Relaxed structures from a DFT study of a free-standing (111) film of 5 cation layers cut from polar orthorhombic (Pca21) HfO2; polar axis c, with 2 × (OH⁻ added on the positive face and H⁺ added on the negative face) per 45 Å² cell

They can include metastable forms, forms that only their symmetry keeps from distorting, and reference structures, such as a clean host or a free molecule. Many lattices were held, and may come from another functional. Learned potentials proposed many of the starting structures, and made any amorphous part.

A film (4 H, 20 Hf and 42 O atoms), relaxed in r2SCAN+rVV10:
66
Lattice="7.1084 0 0 3.5377 6.319 0 0 0 29.7" pbc="T T F"
H 8.409 3.633 7.007
H 5.597 4.171 7.299
O 7.92 3.184 7.704
O 5.549 4.93 7.894
O 8.934 5.683 8.23
O 3.818 2.768 8.332
O 7.416 0.731 8.7
Hf 3.616 4.852 8.891
Hf 5.395 1.36 9.118
Hf 1.967 1.886 9.083
Hf 7.32 4.725 9.191
O 3.423 0.463 9.463
O 6.226 3.069 9.857
O 9.112 3.776 9.944
O 4.408 5.179 10.636
O 5.57 0.561 10.923
O 1.665 1.433 11.053
O 7.305 4.875 11.283
O 3.869 2.638 11.469
Hf 3.531 0.626 11.854
Hf 5.481 3.785 11.885
Hf 7.281 0.349 12.115
Hf 8.859 3.45 12.088
O 6.972 2.408 12.492
O 2.807 4.974 12.83
O 5.549 5.736 12.842
O 4.586 0.75 13.523
O 2.287 2.136 13.53
O 5.159 3.379 13.921
O 7.757 4.32 14.019
O 7.311 0.448 14.253
Hf 7.039 2.518 14.708
Hf 9.027 5.687 14.772
Hf 5.232 5.331 14.922
Hf 3.674 2.176 14.986
O 3.416 4.252 15.45
O 2.997 0.356 15.666
O 5.562 1.325 15.778
O 8.483 2.529 16.116
O 6.162 3.949 16.169
O 8.715 5.285 16.86
O 4.362 6.04 16.869
O 3.752 2.293 17.214
Hf 1.864 1.258 17.606
Hf 3.443 4.354 17.581
Hf 5.246 0.922 17.808
Hf 7.187 4.093 17.851
O 6.868 2.067 18.201
O 6.955 6.156 18.421
O 1.941 3.278 18.639
O 5.157 4.141 18.776
O 9.859 5.851 19.061
O 1.613 0.938 19.757
O 4.506 1.64 19.846
O 7.3 4.249 20.241
Hf 6.942 6.308 20.512
Hf 1.647 2.826 20.614
Hf 5.326 3.352 20.587
Hf 3.536 6.18 20.807
O 3.307 3.98 20.996
O 6.906 1.945 21.366
O 5.325 5.35 21.472
O 8.713 6.099 21.809
O 2.803 1.531 21.996
H 5.129 0.539 22.404
H 2.314 1.083 22.693

A film (4 H, 20 Hf and 42 O atoms), relaxed in r2SCAN+rVV10:
66
Lattice="7.1084 0 0 3.5377 6.319 0 0 0 29.6" pbc="T T F"
H 8.403 3.621 7.005
H 5.592 4.155 7.302
O 7.915 3.173 7.704
O 5.545 4.915 7.895
O 8.928 5.671 8.228
O 3.813 2.755 8.331
O 7.411 0.717 8.694
Hf 3.61 4.84 8.89
Hf 5.389 1.347 9.12
Hf 1.96 1.873 9.08
Hf 7.316 4.714 9.192
O 3.416 0.45 9.465
O 6.229 3.053 9.859
O 9.107 3.764 9.944
O 4.407 5.164 10.635
O 5.57 0.538 10.92
O 1.652 1.419 11.046
O 7.3 4.86 11.286
O 3.877 2.619 11.443
Hf 3.523 0.619 11.858
Hf 5.478 3.766 11.88
Hf 7.273 0.326 12.113
Hf 8.854 3.43 12.084
O 6.968 2.385 12.501
O 2.811 4.947 12.831
O 5.545 5.713 12.843
O 4.607 0.728 13.513
O 2.325 2.084 13.484
O 5.149 3.358 13.923
O 7.775 4.274 14.01
O 7.306 0.421 14.26
Hf 7.023 2.487 14.705
Hf 9.012 5.665 14.771
Hf 5.224 5.305 14.914
Hf 3.657 2.145 14.985
O 3.409 4.228 15.457
O 3.032 0.298 15.639
O 5.554 1.307 15.785
O 1.42 2.463 16.06
O 6.179 3.923 16.163
O 8.712 5.269 16.874
O 4.376 6.012 16.87
O 3.745 2.264 17.228
Hf 1.855 1.243 17.605
Hf 3.437 4.334 17.576
Hf 5.246 0.903 17.815
Hf 7.169 4.098 17.858
O 6.882 2.052 18.173
O 6.939 6.15 18.43
O 1.928 3.274 18.628
O 5.146 4.101 18.767
O 9.88 5.838 19.078
O 1.599 0.929 19.768
O 4.528 1.599 19.863
O 7.279 4.261 20.241
Hf 6.912 6.317 20.528
Hf 1.612 2.817 20.595
Hf 5.32 3.342 20.586
Hf 3.516 6.198 20.837
O 3.263 3.952 21.085
O 6.874 1.971 21.321
O 5.287 5.315 21.439
O 8.681 6.117 21.836
O 2.646 1.49 21.976
H 8.622 5.399 22.474
H 3.261 1.888 22.595

A film (4 H, 20 Hf and 42 O atoms), relaxed in r2SCAN+rVV10:
66
Lattice="7.1084 0 0 3.5377 6.319 0 0 0 29.6" pbc="T T F"
H 8.405 3.605 6.997
H 5.593 4.147 7.29
O 7.916 3.157 7.696
O 5.546 4.907 7.884
O 8.931 5.658 8.221
O 3.814 2.743 8.321
O 7.412 0.707 8.693
Hf 3.612 4.827 8.883
Hf 5.392 1.336 9.106
Hf 1.963 1.862 9.075
Hf 7.316 4.7 9.182
O 3.42 0.439 9.453
O 6.217 3.047 9.847
O 9.107 3.751 9.935
O 4.4 5.156 10.629
O 5.562 0.543 10.915
O 1.664 1.41 11.047
O 7.3 4.853 11.273
O 3.857 2.618 11.476
Hf 3.526 0.601 11.845
Hf 5.474 3.763 11.879
Hf 7.274 0.33 12.106
Hf 8.853 3.429 12.084
O 6.965 2.39 12.479
O 2.794 4.96 12.821
O 5.541 5.717 12.833
O 4.57 0.734 13.519
O 2.261 2.129 13.544
O 5.152 3.359 13.912
O 7.741 4.309 14.014
O 7.3 0.431 14.242
Hf 7.034 2.503 14.701
Hf 9.019 5.671 14.766
Hf 5.22 5.314 14.914
Hf 3.672 2.157 14.981
O 3.402 4.233 15.438
O 2.974 0.345 15.66
O 5.555 1.306 15.774
O 8.45 2.525 16.135
O 6.142 3.931 16.158
O 8.703 5.269 16.855
O 4.339 6.026 16.861
O 3.739 2.269 17.199
Hf 1.852 1.235 17.605
Hf 3.429 4.331 17.568
Hf 5.233 0.899 17.812
Hf 7.179 4.07 17.834
O 6.854 2.048 18.215
O 6.935 6.133 18.413
O 1.938 3.253 18.632
O 5.141 4.114 18.741
O 9.854 5.82 19.071
O 1.597 0.914 19.77
O 4.491 1.606 19.822
O 7.287 4.241 20.211
Hf 5.323 3.325 20.546
Hf 6.917 6.288 20.514
Hf 1.613 2.807 20.6
Hf 3.525 6.158 20.818
O 3.283 3.927 21.037
O 6.852 1.933 21.333
O 5.302 5.291 21.422
O 8.685 6.067 21.815
O 2.669 1.478 21.981
H 5.146 0.456 22.469
H 3.212 1.967 22.603
